Relaxed structures from a DFT study of interstitial F in a stack of monoclinic HfO2(001) between Ti3AlC(001) electrodes

They can include metastable forms and reference structures, such as a clean host or a free molecule. Learned potentials proposed many of the starting structures, and made any amorphous part.

A periodic cell (Al24C16FHf60O120Ti56), relaxed in HSE06:
277
Lattice="11.465 0 0 0.1213 11.555 0 -0.1703 -0.0264 27.0617" pbc="T T T"
Al 5.27 0.033 0.032
Ti 5.626 3.119 0.021
Al 8.406 8.854 0.038
Al 11.007 0.017 0.051
Ti 2.606 6.069 0.063
Al 8.296 3.11 0.243
Al 5.468 5.791 0.229
Al 2.554 8.805 0.204
Ti 1.085 1.588 1.828
Ti 6.883 10.236 1.847
Ti 3.934 1.574 1.864
Ti 1.127 4.428 1.897
C 2.477 0.136 1.984
C 8.22 0.105 2.039
Ti 6.793 1.551 2.024
Ti 3.935 4.403 2.026
Ti 9.744 7.315 1.958
Ti 6.92 7.378 1.97
C 5.445 8.782 2.01
C 11.184 8.778 2.039
Ti 4.05 10.244 2.027
Ti 9.733 10.208 1.991
Ti 9.69 1.538 2.063
C 5.393 3.006 2.107
C 11.122 3.001 2.071
Ti 9.746 4.48 2.137
C 2.559 5.884 2.112
C 8.298 5.896 2.084
Ti 1.107 7.292 2.079
Ti 4.04 7.294 2.13
Ti 1.153 10.243 2.091
Ti 6.84 4.469 2.229
Ti 8.149 0.04 4.107
Al 5.366 0.122 4.114
Al 11.096 0.146 4.088
Ti 2.56 0.236 4.072
Al 2.532 2.992 4.135
Ti 11.09 8.719 4.102
Al 2.604 8.765 4.103
Al 8.311 8.772 4.115
Ti 5.565 8.866 4.096
Ti 5.3 2.918 4.185
Al 8.274 2.983 4.168
Ti 11.257 3.043 4.159
Ti 2.489 5.745 4.167
Al 5.433 5.896 4.175
Al 11.165 5.884 4.168
Ti 8.363 5.985 4.218
Ti 1.163 10.242 6.006
Ti 9.704 1.529 6.146
Ti 4.03 7.331 6.137
Ti 9.728 10.18 6.148
C 2.503 0.123 6.159
C 8.24 0.108 6.191
C 11.126 3.01 6.246
Ti 6.871 4.437 6.207
C 2.57 5.889 6.239
Ti 1.118 7.302 6.229
C 5.469 8.784 6.162
C 11.191 8.777 6.178
Ti 4.094 10.277 6.18
Ti 6.774 1.491 6.294
Ti 1.124 1.605 6.292
C 5.424 2.986 6.283
Ti 3.944 4.4 6.29
Ti 9.754 4.487 6.28
Ti 6.944 7.39 6.297
Ti 3.966 1.542 6.398
C 8.292 5.902 6.392
Ti 9.746 7.337 6.4
Ti 6.898 10.236 6.364
Ti 1.114 4.453 6.485
Al 2.605 8.875 7.955
Al 11.075 0 8.056
Al 8.299 2.911 8.059
Al 5.462 5.883 8.093
Ti 5.404 8.627 8.237
Ti 8.323 0.157 8.305
Al 2.59 3.03 8.269
Al 11.126 5.945 8.284
Ti 2.712 6.182 8.321
Al 8.44 8.947 8.35
Ti 11.367 8.902 8.277
Ti 2.418 11.523 8.254
Al 5.337 0.056 8.354
Ti 11.143 2.714 8.354
Ti 5.31 3.25 8.358
Ti 8.392 5.486 8.58
O 3.55 3.23 9.91
O 10.161 5.842 9.926
O 2.454 0.703 9.991
O 0.022 8.101 10
O 8.096 0.952 10.075
O 5.733 8.244 10.097
O 0.281 2.451 10.296
O 5.276 11.434 10.309
O 2.655 6.659 10.357
O 7.579 4.777 10.617
Hf 1.87 8.453 10.788
Hf 10.899 4.168 10.927
Hf 6.453 6.416 10.903
Hf 4.048 1.524 10.974
Hf 7.764 2.769 11.133
Hf 0.828 0.669 11.229
Hf 8.908 10.879 11.165
Hf 3.206 4.918 11.251
Hf 10.151 7.441 11.408
Hf 5.458 9.712 11.408
O 5.797 2.498 11.476
O 10.34 0.454 11.648
O 8.127 7.331 11.637
O 1.203 4.738 11.666
O 3.5 9.37 11.669
O 10.15 9.449 11.8
O 5.101 5.351 12.113
O 9.616 3.127 12.168
O 7.371 10.01 12.308
O 2.759 0.784 12.419
O 0.639 7.635 12.368
O 1.235 10.242 12.374
O 3.525 3.179 12.546
O 8.062 0.903 12.636
O 10.403 5.567 12.563
O 5.815 7.822 12.626
O 0.494 1.64 13.083
O 7.383 3.69 13.123
O 2.857 6.05 13.106
O 5.086 10.797 13.17
Hf 5.406 3.526 13.447
Hf 9.943 1.286 13.491
Hf 0.831 5.863 13.535
Hf 3.042 10.454 13.481
Hf 7.741 8.135 13.565
O 9.765 7.984 13.659
Hf 11.358 9.239 13.684
Hf 9.055 4.549 13.872
Hf 4.52 6.846 13.912
Hf 6.867 11.487 13.932
Hf 2.237 2.234 13.971
O 5.733 1.688 14.239
O 7.922 6.204 14.19
O 1.276 4.025 14.314
O 3.533 8.615 14.273
O 10.405 10.966 14.269
O 9.983 2.884 14.861
O 5.398 5.137 14.857
O 7.802 9.801 14.923
O 3.073 0.5 14.964
O 0.813 7.497 14.959
O 1.589 10.047 15.089
O 8.412 0.853 15.202
O 3.875 3.099 15.182
O 10.781 5.399 15.163
O 6.237 7.75 15.208
O 1.149 1.919 15.777
O 8.096 4.286 15.767
O 3.517 6.572 15.796
O 5.901 11.208 15.815
F 10.486 8.991 15.901
Hf 4.756 1.409 16.133
Hf 0.214 3.716 16.107
Hf 7.093 6.036 16.121
Hf 2.515 8.346 16.099
Hf 9.369 10.787 16.15
Hf 8.501 2.479 16.549
Hf 3.938 4.727 16.549
Hf 1.604 0.089 16.554
Hf 10.88 6.964 16.555
Hf 6.275 9.36 16.577
O 8.844 6.832 16.846
O 6.489 2.193 16.89
O 1.929 4.478 16.911
O 4.262 9.112 16.899
O 11.158 11.402 16.894
O 3.504 0.388 17.548
O 10.394 2.733 17.492
O 5.834 5.031 17.515
O 1.293 7.312 17.538
O 8.194 9.679 17.535
O 8.783 0.583 17.781
O 4.223 2.846 17.781
O 11.131 5.212 17.777
O 6.598 7.488 17.815
O 1.999 9.785 17.792
O 1.24 1.089 18.4
O 8.131 3.485 18.379
O 3.596 5.688 18.444
O 10.492 8.076 18.35
O 5.913 10.328 18.435
Hf 10.7 0.841 18.74
Hf 6.12 3.159 18.739
Hf 1.596 5.453 18.765
Hf 8.487 7.798 18.766
Hf 3.908 10.073 18.772
Hf 2.978 1.813 19.185
Hf 9.86 4.177 19.171
Hf 5.329 6.477 19.205
Hf 0.742 8.75 19.192
Hf 7.65 11.091 19.198
O 6.596 1.343 19.538
O 1.974 3.581 19.509
O 4.323 8.237 19.549
O 9.004 6.023 19.628
O 11.306 10.577 19.582
O 10.742 2.493 20.053
O 1.643 7.081 20.14
O 3.867 0.136 20.157
O 6.246 4.779 20.169
O 8.549 9.406 20.16
O 9.231 0.407 20.37
O 4.667 2.738 20.363
O 0.116 5.025 20.439
O 7.004 7.355 20.424
O 2.437 9.643 20.524
O 8.79 3.863 20.961
O 11.123 8.417 20.996
O 6.624 10.812 21.016
O 1.941 1.492 21.069
O 4.343 6.182 21.063
Hf 0.987 3.309 21.348
Hf 5.513 1.019 21.356
Hf 7.907 5.666 21.439
Hf 3.38 7.947 21.439
Hf 10.271 10.287 21.395
Hf 9.213 2.046 21.734
Hf 4.838 4.334 21.813
Hf 0.216 6.641 21.82
Hf 7.075 9.005 21.852
Hf 2.461 11.237 21.916
O 2.782 3.964 22.129
O 7.258 1.651 22.244
O 5.066 8.736 22.232
O 0.494 10.918 22.349
O 11.106 2.308 22.53
O 9.719 5.999 22.497
O 2.085 6.855 22.675
O 4.226 0.041 22.793
O 6.67 4.667 22.826
O 9.046 9.242 22.77
O 5.018 2.467 22.919
O 9.547 0.236 22.951
O 7.422 7.207 22.979
O 0.519 4.743 23.153
O 2.822 9.337 23.302
O 8.841 3.141 23.589
O 11.315 7.788 23.584
O 4.43 5.329 23.677
O 6.758 10.094 23.68
O 1.928 0.733 23.827
Hf 2.473 4.897 23.938
Hf -0.077 0.835 23.958
Hf 9.31 7.424 24.04
Hf 6.959 2.542 24.128
Hf 4.776 9.778 24.136
Hf 3.753 1.592 24.344
Hf 10.3 4.245 24.324
Hf 6.152 6.18 24.444
Hf 8.627 10.686 24.413
Hf 1.583 8.136 24.511
O 5.366 7.996 24.909
O 7.617 0.82 24.994
O 2.647 3.22 25.026
O 8.218 5.977 25.014
O 11.124 2.579 25.078
O 2.289 6.421 25.2
O 5.34 2.355 25.341
O 10.608 11.2 25.299
O 8.942 8.851 25.396
O 4.259 11.452 25.428
Ti 7.908 0.409 27.037
Al 2.415 3.036 26.97
Ti 10.875 3.029 26.988
Ti 8.014 5.69 26.988
Al 10.918 5.832 26.977
Ti 5.192 8.468 26.953
Ti 2.553 11.417 26.963
Ti 11.107 8.702 27.058

A periodic cell (Al24C16Hf60O120Ti56), relaxed in HSE06:
276
Lattice="11.465 0 0 0.1213 11.555 0 -0.1703 -0.0264 27.0617" pbc="T T T"
Al 5.28 0.047 0.029
Ti 5.626 3.119 0.021
Al 8.408 8.851 0.033
Al 11.018 0.023 0.055
Ti 2.607 6.072 0.061
Al 8.3 3.117 0.248
Al 5.468 5.793 0.23
Al 2.552 8.807 0.202
Ti 1.089 1.591 1.831
Ti 6.886 10.239 1.838
Ti 3.936 1.577 1.864
Ti 1.13 4.43 1.897
C 2.481 0.138 1.985
C 8.22 0.109 2.039
Ti 6.794 1.555 2.028
Ti 3.936 4.404 2.027
Ti 9.745 7.318 1.957
Ti 6.922 7.38 1.971
C 5.449 8.783 2.012
C 11.185 8.783 2.039
Ti 4.055 10.248 2.025
Ti 9.736 10.213 1.985
Ti 9.691 1.543 2.069
C 5.395 3.01 2.11
C 11.125 3.003 2.074
Ti 9.751 4.485 2.14
C 2.561 5.888 2.111
C 8.3 5.897 2.086
Ti 1.103 7.292 2.074
Ti 4.042 7.298 2.131
Ti 1.158 10.244 2.094
Ti 6.843 4.471 2.232
Ti 8.15 0.041 4.106
Al 5.369 0.124 4.115
Al 11.1 0.147 4.089
Ti 2.566 0.235 4.074
Al 2.534 2.993 4.137
Ti 11.092 8.721 4.1
Al 2.606 8.766 4.102
Al 8.312 8.774 4.113
Ti 5.565 8.87 4.096
Ti 5.301 2.918 4.188
Al 8.275 2.986 4.17
Ti 11.26 3.046 4.163
Ti 2.49 5.745 4.17
Al 5.435 5.898 4.178
Al 11.17 5.886 4.169
Ti 8.367 5.988 4.218
Ti 1.168 10.242 6.003
Ti 9.706 1.533 6.145
Ti 4.032 7.334 6.139
Ti 9.728 10.179 6.143
C 2.507 0.122 6.162
C 8.242 0.11 6.192
Ti 6.877 4.434 6.211
C 2.572 5.893 6.244
Ti 1.119 7.303 6.236
C 5.472 8.784 6.165
C 11.193 8.778 6.178
Ti 4.099 10.28 6.186
Ti 6.773 1.489 6.298
Ti 1.13 1.605 6.295
C 5.426 2.987 6.285
C 11.131 3.009 6.251
Ti 3.942 4.396 6.292
Ti 9.761 4.49 6.282
Ti 6.947 7.389 6.297
Ti 3.968 1.541 6.404
C 8.296 5.902 6.391
Ti 9.749 7.338 6.402
Ti 6.899 10.237 6.365
Ti 1.118 4.452 6.497
Al 11.076 -0.003 8.042
Al 2.607 8.879 7.963
Al 8.306 2.91 8.059
Al 5.464 5.882 8.092
Ti 5.41 8.623 8.244
Ti 8.327 0.155 8.311
Al 2.59 3.025 8.281
Al 11.133 5.953 8.289
Ti 2.715 6.184 8.325
Al 8.44 8.948 8.346
Ti 11.37 8.907 8.281
Ti 2.419 11.53 8.261
Al 5.336 0.054 8.364
Ti 11.139 2.697 8.356
Ti 5.32 3.248 8.36
Ti 8.4 5.484 8.579
O 3.533 3.24 9.921
O 10.177 5.829 9.924
O 2.437 0.708 10
O 11.48 8.115 10.002
O 8.101 0.957 10.067
O 5.747 8.247 10.096
O 0.256 2.437 10.281
O 2.644 6.646 10.341
O 5.262 11.433 10.301
O 7.573 4.769 10.606
Hf 1.855 8.447 10.83
Hf 10.893 4.156 10.941
Hf 6.456 6.416 10.915
Hf 4.036 1.528 10.986
Hf 7.761 2.763 11.149
Hf 8.902 10.874 11.178
Hf 0.829 0.647 11.275
Hf 3.2 4.921 11.288
Hf 10.158 7.435 11.421
Hf 5.456 9.714 11.421
O 5.792 2.493 11.466
O 8.132 7.31 11.645
O 10.341 0.436 11.66
O 1.201 4.713 11.673
O 3.503 9.351 11.67
O 10.09 9.418 11.822
O 5.105 5.35 12.115
O 9.615 3.116 12.173
O 7.364 10.008 12.311
O 2.752 0.796 12.428
O 0.634 7.614 12.357
O 1.244 10.241 12.377
O 8.059 0.903 12.627
O 3.529 3.182 12.556
O 10.401 5.546 12.559
O 5.821 7.82 12.623
O 0.487 1.647 13.09
O 7.384 3.684 13.119
O 2.857 6.048 13.102
O 5.084 10.816 13.159
Hf 9.93 1.275 13.513
Hf 5.408 3.523 13.462
Hf 0.815 5.859 13.547
Hf 3.039 10.458 13.489
Hf 7.747 8.12 13.576
O 9.775 7.917 13.702
Hf 11.342 9.2 13.787
Hf 9.058 4.544 13.89
Hf 4.521 6.853 13.922
Hf 6.882 11.48 13.949
Hf 2.224 2.248 13.996
O 5.753 1.691 14.247
O 7.902 6.182 14.187
O 1.276 4.04 14.332
O 3.551 8.622 14.274
O 10.426 10.955 14.256
O 9.987 2.886 14.866
O 5.393 5.133 14.859
O 0.852 7.522 14.911
O 7.789 9.777 14.912
O 3.079 0.522 14.964
O 1.639 10.069 15.104
O 8.449 0.805 15.188
O 3.884 3.101 15.182
O 10.781 5.445 15.159
O 6.233 7.735 15.205
O 1.143 1.938 15.79
O 8.093 4.259 15.775
O 3.514 6.576 15.791
O 5.887 11.197 15.803
Hf 4.758 1.407 16.133
Hf 0.188 3.768 16.132
Hf 7.091 6.014 16.121
Hf 2.519 8.362 16.108
Hf 9.473 10.638 16.121
Hf 10.81 7.212 16.417
Hf 8.512 2.419 16.542
Hf 1.614 0.11 16.558
Hf 3.932 4.733 16.551
Hf 6.283 9.355 16.568
O 8.821 6.853 16.821
O 6.495 2.166 16.898
O 1.939 4.472 16.909
O 4.269 9.105 16.907
O 11.187 11.367 16.907
O 10.39 2.697 17.485
O 5.831 5.02 17.521
O 1.241 7.342 17.495
O 8.184 9.653 17.526
O 3.512 0.393 17.553
O 8.8 0.556 17.792
O 4.227 2.848 17.781
O 11.14 5.144 17.804
O 6.583 7.476 17.816
O 2.02 9.794 17.808
O 10.464 8.141 18.294
O 1.245 1.1 18.406
O 8.135 3.467 18.375
O 3.581 5.714 18.427
O 5.919 10.338 18.424
Hf 10.696 0.842 18.729
Hf 6.13 3.154 18.732
Hf 1.555 5.461 18.732
Hf 8.476 7.796 18.746
Hf 3.917 10.078 18.77
Hf 2.976 1.827 19.181
Hf 9.863 4.173 19.15
Hf 5.314 6.471 19.195
Hf 0.731 8.758 19.155
Hf 7.661 11.089 19.173
O 6.601 1.34 19.543
O 1.978 3.598 19.514
O 9.003 6.023 19.619
O 4.329 8.243 19.555
O 11.317 10.583 19.589
O 10.744 2.493 20.059
O 1.63 7.095 20.115
O 3.862 0.146 20.16
O 6.247 4.782 20.171
O 8.546 9.408 20.151
O 9.234 0.406 20.374
O 4.674 2.741 20.365
O 7.001 7.357 20.423
O 0.111 5.032 20.452
O 2.439 9.647 20.53
O 8.783 3.862 20.967
O 11.101 8.41 20.971
O 6.618 10.807 21.008
O 1.934 1.497 21.074
O 4.333 6.177 21.059
Hf 5.515 1.015 21.343
Hf 0.987 3.318 21.339
Hf 7.906 5.663 21.423
Hf 3.372 7.948 21.423
Hf 10.272 10.285 21.378
Hf 9.215 2.048 21.721
Hf 4.84 4.335 21.806
Hf 0.207 6.648 21.801
Hf 7.071 9.004 21.826
Hf 2.458 11.242 21.903
O 2.788 3.957 22.135
O 7.26 1.643 22.249
O 5.059 8.736 22.232
O 0.493 10.916 22.353
O 11.096 2.327 22.547
O 9.714 5.999 22.502
O 2.074 6.859 22.666
O 4.22 0.039 22.791
O 6.669 4.666 22.834
O 9.036 9.242 22.761
O 9.547 0.232 22.945
O 5.021 2.463 22.921
O 7.413 7.211 22.974
O 0.527 4.745 23.15
O 2.816 9.336 23.307
O 8.838 3.134 23.595
O 11.304 7.793 23.578
O 4.429 5.342 23.674
O 6.751 10.102 23.671
O 1.927 0.734 23.837
Hf -0.079 0.826 23.947
Hf 2.477 4.899 23.93
Hf 9.296 7.43 24.025
Hf 6.956 2.54 24.113
Hf 4.771 9.781 24.113
Hf 3.754 1.59 24.34
Hf 10.325 4.211 24.301
Hf 6.147 6.195 24.436
Hf 8.619 10.686 24.386
Hf 1.576 8.133 24.497
O 5.361 8.014 24.923
O 7.622 0.818 25.006
O 2.656 3.227 25.031
O 8.194 6.013 25.029
O 11.141 2.566 25.091
O 2.283 6.423 25.199
O 5.345 2.352 25.343
O 10.584 11.226 25.309
O 8.935 8.867 25.387
O 4.275 11.448 25.424
Ti 7.931 0.418 27.04
Al 2.417 3.039 26.968
Ti 10.875 3.031 26.993
Ti 8.013 5.697 26.991
Al 10.919 5.83 26.973
Ti 5.187 8.47 26.964
Ti 2.556 11.419 26.963
Ti 11.104 8.704 27.059
